Relaxed point defects in Ga7AlAs8 (F-43m)

Each is one defect in a periodic cell, named by the atoms that it adds and removes. Nearby atoms may have rearranged, and its site needn't be the most stable one. Unless it was free, the lattice is the bulk crystal's, which may come from another functional.

One interstitial As atom (Al4As33Ga28, charge -2, atomic moments summing to 0.6 μB), loosely relaxed in r2SCAN:
65
Lattice="0 11.3366 0 -11.3366 0 0 0 0 11.3366" pbc="T T T"
Ga -11.334 0.006 0.008
Ga -8.5 2.84 0.003
Al -0.006 5.657 0.019
Ga -8.5 8.497 0.002
Ga -2.831 8.508 0.024
Al -5.668 11.313 0.018
As -4.238 4.257 1.092
As -7.088 1.409 1.407
As -1.421 1.41 1.422
As -9.93 4.242 1.388
As -7.098 7.073 1.421
As -1.44 7.055 1.436
As -9.921 9.915 1.416
As -4.25 9.91 1.415
Ga -5.67 2.948 2.719
Ga -11.263 2.789 2.836
Ga -2.871 5.546 2.798
Ga -8.627 5.711 2.83
Ga -5.683 8.516 2.841
Ga -0.023 8.504 2.831
Ga -8.501 11.324 2.836
Ga -2.816 11.271 2.844
As -4.215 1.309 4.222
As -4.322 4.193 4.237
As -7.3 4.303 4.213
As -9.91 1.358 4.268
As -1.224 4.249 4.254
As -4.265 7.147 4.259
As -9.931 7.17 4.262
As -7.086 9.937 4.251
As -1.387 9.908 4.261
Ga -8.546 2.834 5.66
Ga -2.8 2.902 5.718
Al -5.671 5.592 5.7
Ga -11.261 5.691 5.682
Ga -8.479 8.524 5.675
Ga -2.831 8.511 5.671
Al -11.333 11.313 5.684
Ga -5.652 11.331 5.664
As -7.067 1.442 7.075
As -1.392 1.403 7.102
As -9.901 4.257 7.107
As -7.078 7.082 7.085
As -1.415 7.073 7.097
As -9.907 9.918 7.1
As -4.24 9.927 7.081
As -4.224 4.278 7.315
Ga -8.483 0.015 8.497
Ga -11.302 2.832 8.491
Ga -8.513 5.678 8.506
Ga -11.333 8.491 8.508
Ga -5.668 8.531 8.474
Ga -2.824 11.305 8.498
Ga -5.664 2.819 8.577
Ga -2.809 5.691 8.625
As -4.255 1.336 9.91
As -9.907 1.419 9.923
As -1.341 4.237 9.916
As -7.127 4.255 9.908
As -9.93 7.074 9.939
As -4.252 7.173 9.911
As -7.081 9.921 9.918
As -1.407 9.912 9.932
Ga -2.802 2.783 11.212
Ga -5.697 5.715 11.22

One interstitial Ga atom (Al4As32Ga29, charge +1), relaxed in r2SCAN:
65
Lattice="0 11.3366 0 -11.3366 0 0 0 0 11.3366" pbc="T T T"
Ga 0 0.001 0.001
As -7.155 1.34 1.332
As -1.344 7.148 1.346
As -1.415 1.417 1.414
As -9.919 4.249 1.407
As -4.256 4.252 1.38
As -7.094 7.094 1.419
As -9.917 9.921 1.411
As -4.247 9.92 1.41
Ga -5.791 2.732 2.715
Ga -2.742 5.797 2.743
Ga -11.318 2.82 2.82
Ga -8.527 5.681 2.818
Ga -11.317 8.525 2.838
Ga -5.68 8.526 2.823
Ga -8.528 11.325 2.842
Ga -2.817 11.321 2.818
As -7.135 4.245 4.24
Ga -4.223 4.19 4.228
As -9.923 7.094 4.25
As -7.094 9.928 4.246
As -1.41 9.921 4.247
As -9.926 1.408 4.255
As -4.252 1.381 4.252
As -1.378 4.252 4.257
As -4.26 7.134 4.262
Ga -8.52 2.821 5.677
Ga -11.323 5.689 5.69
Al -5.719 5.708 5.719
Ga -8.504 8.51 5.667
Ga -2.822 8.527 5.681
Al -11.308 11.302 5.665
Ga -5.687 11.327 5.687
Ga -2.715 2.73 5.793
As -7.092 1.418 7.093
As -4.239 4.246 7.135
As -9.916 4.259 7.091
As -7.105 7.114 7.106
As -1.419 7.094 7.095
As -9.908 9.908 7.088
As -4.246 9.929 7.095
As -1.33 1.339 7.156
Ga -11.305 2.838 8.522
Ga -5.676 2.821 8.521
Ga -8.506 5.672 8.507
Ga -2.817 5.682 8.528
Ga -11.327 8.503 8.505
Ga -5.666 8.51 8.504
Ga -8.502 11.33 8.502
Ga -2.841 11.324 8.529
As -9.919 1.407 9.921
As -4.254 1.407 9.927
As -1.406 4.249 9.919
As -7.09 4.259 9.916
As -9.917 7.081 9.917
As -4.25 7.093 9.925
As -7.087 9.909 9.908
As -1.409 9.921 9.919
Ga -8.521 2.839 11.307
Ga -2.821 2.821 11.318
Al -11.314 5.653 11.314
Ga -5.69 5.689 11.324
Ga -8.504 8.503 11.327
Ga -2.837 8.525 11.318
Al -5.664 11.302 11.309

One interstitial Ga atom (Al4As32Ga29, charge +2, atomic moments summing to 0.7 μB), relaxed in r2SCAN:
65
Lattice="0 11.3366 0 -11.3366 0 0 0 0 11.3366" pbc="T T T"
As -7.101 1.394 1.394
As -1.399 1.407 1.417
As -9.935 4.23 1.395
As -4.209 4.207 1.379
As -7.123 7.121 1.38
As -1.393 7.108 1.395
As -9.924 9.931 1.416
As -4.223 9.937 1.397
Ga -8.504 0.001 2.832
Ga -2.822 0.003 2.829
Ga -5.663 2.715 2.831
Ga -11.33 2.827 2.832
Ga -8.614 5.669 2.832
Ga -5.664 5.663 2.816
Ga -2.717 5.669 2.834
Ga -11.33 8.509 2.828
Ga -5.662 8.611 2.835
As -9.938 1.392 4.241
As -1.403 9.929 4.232
As -4.225 1.394 4.272
As -7.13 4.201 4.296
As -1.392 4.228 4.271
As -9.937 7.107 4.272
As -4.224 7.107 4.299
As -7.103 9.939 4.271
Ga -8.587 2.74 5.743
Ga -2.822 2.827 5.679
Ga -11.333 5.667 5.671
Ga -8.504 8.51 5.68
Ga -2.751 8.579 5.744
Ga -5.664 11.333 5.671
Al -0.006 11.326 5.68
Al -5.675 5.656 5.762
As -7.068 1.404 7.096
As -1.409 1.415 7.087
As -4.232 4.236 7.098
As -9.925 4.261 7.095
As -7.094 7.099 7.097
As -1.398 7.082 7.094
As -9.917 9.924 7.087
As -4.248 9.931 7.093
Ga -2.824 0.004 8.501
Ga -11.335 2.828 8.502
Ga -5.657 2.83 8.5
Ga -8.502 5.675 8.499
Ga -2.825 5.669 8.494
Ga -11.327 8.508 8.501
Ga -5.663 8.507 8.494
Ga -8.504 11.333 8.503
As -9.917 1.415 9.914
As -4.258 1.398 9.909
As -7.102 4.23 9.895
As -1.404 4.266 9.906
As -9.933 7.073 9.91
As -4.223 7.108 9.897
As -7.065 9.927 9.906
As -1.407 9.924 9.912
Ga -2.752 2.747 11.247
Ga -5.663 5.668 11.217
Ga -8.582 8.578 11.248
Ga -11.331 0.001 11.327
Ga -8.505 2.827 11.326
Al 0.001 5.665 11.333
Ga -2.818 8.514 11.325
Al -5.665 11.331 11.334

As in place of one Al atom (Al7As65Ga56, charge +2), relaxed in r2SCAN:
128
Lattice="-11.3366 0 11.3366 0 11.3366 11.3366 -11.3366 11.3366 0" pbc="T T T"
Ga 0.001 -0.001 0
Ga -2.837 2.834 0.01
Ga -5.669 5.667 0.024
Ga -8.499 8.497 0.005
As -1.417 1.409 1.419
As -4.252 4.246 1.422
As -7.089 7.083 1.423
As -9.924 9.916 1.415
Ga -2.839 -0.001 2.839
Ga -5.675 2.837 2.841
Ga -0.007 2.835 2.838
Ga -8.5 5.659 2.839
Ga -2.84 5.668 2.841
Ga -11.335 8.497 2.838
Ga -5.666 8.496 2.838
Ga -8.501 11.326 2.837
As -4.249 1.419 4.249
As -9.917 7.084 4.249
As -9.917 12.753 4.242
As -1.421 4.246 4.251
As -7.082 4.253 4.258
As -4.252 7.082 4.253
As -12.763 9.908 4.25
As -7.088 9.912 4.251
Ga -5.669 0.021 5.668
Ga -8.498 2.836 5.665
Ga -2.841 2.837 5.675
Ga -11.316 5.668 5.669
Al -5.67 5.673 5.669
Ga -0.023 5.666 5.669
Ga -14.147 8.526 5.733
Ga -8.502 8.497 5.674
Ga -2.838 8.496 5.667
Al -11.342 11.339 5.677
Ga -5.67 11.312 5.67
Ga -8.532 14.139 5.728
As -7.087 1.418 7.088
As -9.917 4.247 7.087
As -4.259 4.254 7.081
As -12.727 7.087 7.093
As -7.087 7.082 7.087
As -1.422 7.083 7.089
As -15.585 9.947 7.091
As -9.921 9.92 7.076
As -4.251 9.912 7.089
As -7.088 12.727 7.089
As -12.757 12.756 7.083
As -9.945 15.582 7.087
Ga -8.497 -0.002 8.498
Ga -11.331 2.835 8.5
Ga -5.663 2.836 8.498
Ga -14.143 5.727 8.533
Ga -8.5 5.669 8.5
Ga -2.839 5.659 8.499
Ga -16.943 8.524 8.527
Ga -11.32 8.519 8.516
Ga -5.674 8.496 8.501
Ga -0.003 8.496 8.499
Ga -8.517 11.318 8.516
Ga -2.837 11.325 8.502
Ga -14.156 11.352 8.518
Ga -5.727 14.138 8.534
Ga -11.354 14.158 8.518
Ga -8.53 16.943 8.531
As -9.917 1.412 9.918
As -12.756 4.242 9.92
As -7.087 4.247 9.916
As -15.584 7.085 9.948
As -9.916 7.082 9.915
As -4.249 7.084 9.916
As -18.424 9.908 9.913
As -12.753 9.919 9.924
As -7.078 9.919 9.92
As -1.414 9.915 9.924
As -9.922 12.75 9.922
As -15.591 12.756 9.917
As -4.241 12.752 9.92
As -12.753 15.594 9.922
As -7.087 15.582 9.946
As -9.913 18.426 9.913
Ga -8.499 2.836 11.331
Al -11.337 5.687 11.337
Ga -5.669 5.668 11.316
Ga -8.517 8.519 11.319
Ga -2.838 8.497 11.334
Al -16.997 11.34 11.334
Ga -11.34 11.338 11.338
Al -5.681 11.338 11.341
Ga -14.156 14.158 11.322
Al -11.339 17.005 11.338
Ga -14.161 8.516 11.356
Ga -8.519 14.158 11.354
As -7.093 7.088 12.725
As -15.588 15.582 12.728
As -9.919 4.244 12.756
As -12.76 7.079 12.76
As -15.6 9.919 12.755
As -9.926 9.92 12.752
As -4.251 9.909 12.762
As -12.756 12.749 12.756
As -18.431 12.755 12.76
As -7.083 12.756 12.757
As -9.923 15.595 12.752
As -12.766 18.424 12.765
Ga -8.531 5.729 14.143
Ga -5.735 8.527 14.146
Ga -16.948 14.144 14.146
Ga -14.148 16.942 14.147
Ga -11.356 8.516 14.16
Ga -14.162 11.318 14.161
Ga -8.519 11.353 14.156
Ga -11.322 14.159 14.156
As -9.948 7.086 15.583
As -12.756 9.917 15.599
As -7.092 9.948 15.583
As -15.588 12.728 15.589
As -9.917 12.757 15.591
As -18.448 15.568 15.567
As -12.73 15.582 15.589
As -15.572 18.443 15.569
Ga -8.527 8.524 16.941
Ga -14.146 14.143 16.949
Al -11.335 11.339 16.995
As -17.003 16.998 17.005
As -9.913 9.908 18.423
As -12.759 12.754 18.431
As -18.44 18.436 18.438
As -15.567 15.565 18.45

As in place of one Ga atom (Al8As65Ga55, charge +2), relaxed in r2SCAN:
128
Lattice="-11.3366 0 11.3366 0 11.3366 11.3366 -11.3366 11.3366 0" pbc="T T T"
As -1.436 1.432 1.434
As -4.243 4.238 1.424
As -7.089 7.083 1.429
As -9.897 9.894 1.448
As -4.246 1.42 4.246
As -1.423 4.238 4.243
As -4.248 7.082 4.25
As -7.081 4.249 4.26
As -9.909 7.082 4.252
As -12.752 9.917 4.281
As -7.089 9.905 4.251
As -9.916 12.754 4.278
Al -5.668 5.673 5.667
Ga -8.508 8.503 5.684
Al -11.338 11.341 5.692
Ga -14.17 14.165 5.678
As -7.096 1.418 7.096
As -9.915 4.238 7.097
As -4.26 4.251 7.08
As -12.751 7.088 7.089
As -7.087 7.078 7.088
As -1.427 7.085 7.09
As -15.587 9.922 7.089
As -9.924 9.918 7.087
As -4.249 9.907 7.09
As -7.093 12.747 7.092
As -12.759 12.752 7.091
As -9.928 15.582 7.091
Ga -8.508 5.673 8.509
Ga -11.337 8.505 8.507
Ga -5.681 8.503 8.509
Ga -14.169 11.334 8.508
Ga -8.509 11.33 8.509
Ga -16.998 14.165 8.505
Ga -11.341 14.165 8.509
Ga -14.17 16.988 8.505
As -9.904 1.437 9.901
As -7.097 4.238 9.915
As -12.758 4.281 9.919
As -15.586 7.088 9.923
As -9.918 7.088 9.918
As -4.251 7.083 9.91
As -18.397 9.917 9.925
As -12.753 9.918 9.922
As -7.087 9.917 9.923
As -1.445 9.897 9.896
As -9.922 12.75 9.921
As -15.585 12.754 9.918
As -4.278 12.756 9.915
As -12.755 15.584 9.924
As -7.091 15.582 9.927
As -9.92 18.399 9.92
Al -11.338 5.694 11.337
Ga -14.169 8.506 11.339
Ga -8.508 8.505 11.338
Al -16.986 11.342 11.337
Ga -11.339 11.335 11.338
Al -5.693 11.341 11.337
Ga -14.168 14.164 11.337
Ga -8.509 14.165 11.34
Ga -17.009 17.002 11.348
Al -11.339 16.986 11.338
As -11.335 22.663 11.338
Ga -19.817 14.196 11.404
Ga -14.204 19.808 11.397
As -15.586 15.583 12.749
As -9.921 4.281 12.755
As -12.757 7.087 12.757
As -7.089 7.088 12.751
As -15.59 9.919 12.751
As -9.923 9.918 12.753
As -4.281 9.919 12.751
As -12.755 12.75 12.755
As -18.399 12.754 12.761
As -7.091 12.752 12.758
As -9.924 15.585 12.753
As -12.757 18.397 12.757
Ga -14.166 5.672 14.167
Ga -16.993 8.504 14.166
Ga -11.339 8.505 14.168
Ga -14.168 11.331 14.167
Ga -8.508 11.334 14.168
Ga -19.811 11.396 14.204
Ga -22.609 14.195 14.195
Ga -16.995 14.186 14.185
Ga -11.336 14.165 14.167
Ga -5.678 14.164 14.17
Ga -19.825 17.016 14.185
Ga -14.186 16.992 14.184
Ga -8.505 16.987 14.17
Ga -17.016 19.827 14.184
Ga -11.398 19.805 14.206
Ga -14.2 22.608 14.2
As -9.924 7.088 15.585
As -12.753 9.918 15.588
As -7.088 9.922 15.586
As -15.584 12.749 15.583
As -9.917 12.754 15.585
As -18.42 15.59 15.596
As -12.75 15.583 15.584
As -15.59 18.419 15.59
Ga -14.166 8.504 16.995
Al -11.339 11.342 16.983
Ga -17.006 11.353 17.006
Ga -19.828 14.184 17.02
Ga -14.187 14.187 16.993
Ga -8.505 14.164 16.999
Ga -22.663 17.003 17.004
Al -17.01 17.012 17.006
Ga -11.35 17.001 17.009
Ga -19.828 19.828 16.995
Ga -14.186 19.826 17.017
Ga -17.007 22.665 17.007
As -9.925 9.918 18.394
As -12.763 12.756 18.395
As -15.598 15.592 18.417
As -18.426 18.419 18.425
Ga -14.203 11.398 19.81
Ga -17.02 14.184 19.827
Ga -11.406 14.197 19.815
Ga -19.831 16.991 19.83
Ga -14.187 17.016 19.824
Ga -22.615 19.81 19.811
Ga -16.997 19.828 19.827
Ga -19.815 22.607 19.814
Ga -14.196 14.195 22.608
Ga -19.811 19.809 22.617
Ga -17.004 17.002 22.663

One As vacancy (Al8As63Ga56, charge +3), relaxed in r2SCAN:
127
Lattice="-11.3366 0 11.3366 0 11.3366 11.3366 -11.3366 11.3366 0" pbc="T T T"
As -1.417 1.413 1.415
As -4.253 4.242 1.415
As -7.095 7.085 1.417
As -9.925 9.918 1.413
Ga -5.678 2.842 2.841
Ga -0.001 2.825 2.828
Ga -8.499 5.659 2.84
Ga -8.513 11.333 2.825
Ga -2.859 5.635 2.866
Ga -5.698 8.479 2.864
As -4.252 1.415 4.241
As -9.922 7.086 4.242
As -12.753 9.923 4.225
As -9.914 12.756 4.248
As -1.402 4.249 4.256
As -7.084 4.254 4.258
As -4.249 7.087 4.257
As -7.087 9.934 4.252
Ga -2.862 2.865 5.639
Ga -8.476 8.479 5.641
Al -11.351 11.331 5.617
Ga -8.499 2.841 5.664
Al -5.674 5.673 5.664
Ga -0.007 5.677 5.68
Ga -2.84 8.498 5.683
Ga -5.66 11.332 5.677
As -7.096 1.414 7.088
As -9.925 4.243 7.088
As -4.257 4.262 7.082
As -12.802 7.056 7.057
As -7.081 7.087 7.089
As -1.418 7.089 7.09
As -15.621 9.872 7.055
As -4.249 9.918 7.088
As -9.897 9.962 7.056
As -12.717 12.785 7.061
As -7.08 12.757 7.08
As -9.915 15.59 7.079
Ga -11.031 8.194 8.197
Ga -14.48 11.64 8.193
Ga -5.697 2.864 8.476
Ga -8.474 5.638 8.48
Ga -2.842 5.681 8.495
Ga -5.656 8.498 8.498
Ga -0.002 8.507 8.507
Ga -8.443 11.321 8.514
Ga -2.832 11.333 8.507
Ga -11.352 14.231 8.516
Ga -5.66 14.162 8.507
Ga -8.514 17.013 8.509
As -9.922 1.413 9.92
As -12.749 4.227 9.927
As -7.082 4.25 9.936
As -15.619 7.055 9.872
As -4.247 7.09 9.919
As -18.448 9.924 9.923
As -7.052 9.921 9.928
As -1.417 9.919 9.92
As -9.892 12.783 9.876
As -4.247 12.752 9.918
As -12.752 15.625 9.924
As -7.089 15.586 9.907
As -9.921 18.427 9.919
As -9.887 7.06 9.964
As -15.612 12.785 9.958
Ga -8.51 2.825 11.336
Al -11.346 5.622 11.33
Ga -5.656 5.678 11.331
Ga -8.442 8.511 11.329
Ga -2.83 8.508 11.335
Al -17.056 11.331 11.325
Ga -0.004 11.334 11.333
Al -5.652 11.35 11.342
Ga -14.157 14.229 11.323
Ga -2.839 14.155 11.34
Al -11.331 17.029 11.343
Ga -8.517 19.835 11.34
Ga -8.476 14.2 11.364
Ga -5.699 16.976 11.36
Ga -14.479 8.192 11.644
Ga -11.03 11.64 11.642
As -4.254 9.921 12.745
As -9.926 15.599 12.749
As -9.918 4.245 12.757
As -12.712 7.057 12.789
As -7.077 7.074 12.763
As -9.892 9.873 12.784
As -15.618 9.961 12.779
As -18.427 12.756 12.76
As -12.796 12.781 12.782
As -7.08 12.753 12.755
As -15.594 15.59 12.758
As -12.756 18.426 12.751
Ga -11.347 8.51 14.234
Ga -5.657 8.509 14.162
Ga -14.16 11.32 14.23
Ga -2.841 11.337 14.153
Ga -8.475 11.362 14.2
Ga -17.009 14.17 14.173
Ga -11.31 14.2 14.199
Ga -19.836 16.993 14.173
Ga -14.164 17.013 14.16
Ga -11.335 19.835 14.156
As -9.91 7.073 15.596
As -12.747 9.921 15.624
As -7.085 9.904 15.589
As -15.593 12.758 15.593
As -9.92 12.753 15.596
As -18.418 15.585 15.592
As -12.766 15.587 15.586
As -15.593 18.414 15.579
Ga -14.161 19.849 16.943
Ga -8.512 8.509 17.016
Al -11.332 11.35 17.023
Ga -5.699 11.363 16.976
Ga -19.836 14.17 17
Ga -14.166 14.163 17.014
Al -17.007 17.007 17.002
Ga -11.315 16.978 16.977
As -9.929 9.92 18.421
As -12.758 12.75 18.427
As -15.601 15.58 18.41
As -18.432 18.411 18.416
Ga -8.521 11.337 19.834
Ga -11.336 14.155 19.837
Ga -14.163 16.937 19.848
Ga -17.07 19.848 19.85

Ga in place of one As atom (Al8As63Ga57, charge -2), relaxed in r2SCAN:
128
Lattice="-11.3366 0 11.3366 0 11.3366 11.3366 -11.3366 11.3366 0" pbc="T T T"
Ga 0.001 0.002 0.002
As -1.417 1.417 1.421
As -4.254 4.252 1.42
As -7.084 7.081 1.42
As -9.918 9.92 1.421
Ga -11.342 8.504 2.843
Ga -14.168 11.328 2.843
As -4.251 7.082 4.248
As -4.25 1.414 4.258
As -1.419 4.249 4.251
As -7.077 4.256 4.254
As -9.916 7.082 4.253
As -12.749 9.92 4.269
As -7.083 9.917 4.252
As -9.924 12.753 4.253
Al -5.661 5.676 5.674
Ga -14.169 8.501 5.704
Ga -8.5 8.515 5.669
Al -11.334 11.346 5.694
Ga -14.152 14.167 5.674
Ga -8.504 14.169 5.672
As -7.079 1.416 7.084
As -4.254 4.248 7.082
As -9.916 4.252 7.08
As -12.723 7.078 7.086
As -7.087 7.081 7.085
As -1.416 7.081 7.085
As -15.584 9.946 7.092
As -9.912 9.901 7.065
As -4.255 9.921 7.083
As -7.086 12.75 7.092
As -12.776 12.753 7.082
As -9.925 15.587 7.089
Ga -11.338 2.842 8.504
Ga -14.17 5.696 8.505
Ga -8.501 5.666 8.519
Ga -16.975 8.501 8.505
Ga -5.676 8.504 8.507
Ga -19.83 11.33 8.504
Ga -8.53 11.332 8.499
Ga -2.836 11.339 8.502
Ga -11.336 14.14 8.501
Ga -16.999 14.168 8.52
Ga -14.167 16.992 8.507
Ga -11.379 8.562 8.551
Ga -14.109 11.284 8.573
As -9.917 1.418 9.919
As -7.084 4.249 9.92
As -12.75 4.26 9.923
As -15.59 7.08 9.948
As -9.914 7.077 9.889
As -4.253 7.081 9.921
As -18.41 9.921 9.926
Ga -12.748 9.904 9.92
As -7.093 9.92 9.923
As -1.416 9.917 9.921
As -15.594 12.757 9.902
As -9.912 12.755 9.941
As -4.253 12.755 9.919
As -12.751 15.575 9.925
As -7.083 15.586 9.923
As -9.917 18.417 9.919
Ga -14.168 2.841 11.334
Ga -8.503 2.842 11.344
Al -11.34 5.706 11.333
Ga -19.833 8.505 11.334
Ga -8.536 8.501 11.335
Ga -14.123 8.568 11.29
Al -16.985 11.347 11.34
Ga -11.401 11.286 11.276
Al -5.678 11.339 11.333
Ga -14.176 14.144 11.343
Ga -8.504 14.169 11.322
Ga -17.012 17.003 11.345
Al -11.342 17.002 11.333
Ga -14.174 19.838 11.343
As -9.933 4.264 12.74
As -9.926 9.947 12.749
As -9.926 15.586 12.747
As -12.783 7.08 12.755
As -7.095 7.09 12.752
As -15.609 9.905 12.76
As -4.26 9.922 12.752
As -18.424 12.753 12.751
As -12.735 12.755 12.762
As -7.09 12.751 12.755
As -15.591 15.586 12.756
As -12.756 18.417 12.758
Ga -11.342 8.503 14.138
Ga -14.176 11.333 14.145
Ga -11.329 2.842 14.172
Ga -14.152 5.669 14.169
Ga -8.508 5.666 14.171
Ga -17.002 8.516 14.17
Ga -19.836 11.343 14.177
Ga -8.506 11.313 14.167
Ga -17.01 14.17 14.176
Ga -11.352 14.169 14.168
Ga -5.666 14.163 14.17
Ga -14.179 17.002 14.18
Ga -8.507 17 14.166
Ga -17.008 19.833 14.177
As -9.925 7.094 15.581
As -12.752 9.922 15.584
As -7.084 9.922 15.589
As -15.583 12.752 15.587
As -9.916 12.753 15.582
As -18.422 15.592 15.595
As -12.752 15.585 15.59
As -15.585 18.427 15.598
Ga -11.331 5.666 16.998
Ga -14.167 8.504 16.998
Ga -17.009 11.344 17.001
Al -11.339 11.341 16.995
Ga -14.177 14.177 17.006
Ga -8.5 14.166 17.003
Al -17.007 17.012 17.009
Ga -11.352 17.005 17.004
Ga -19.835 19.836 17.002
Ga -16.999 22.65 17.01
As -9.923 9.924 18.414
As -12.754 12.754 18.42
As -15.586 15.599 18.424
As -18.418 18.429 18.427
Ga -17.004 14.178 19.833
Ga -19.832 17.001 19.834
Ga -22.667 19.838 19.836
Ga -17.003 17.006 22.657
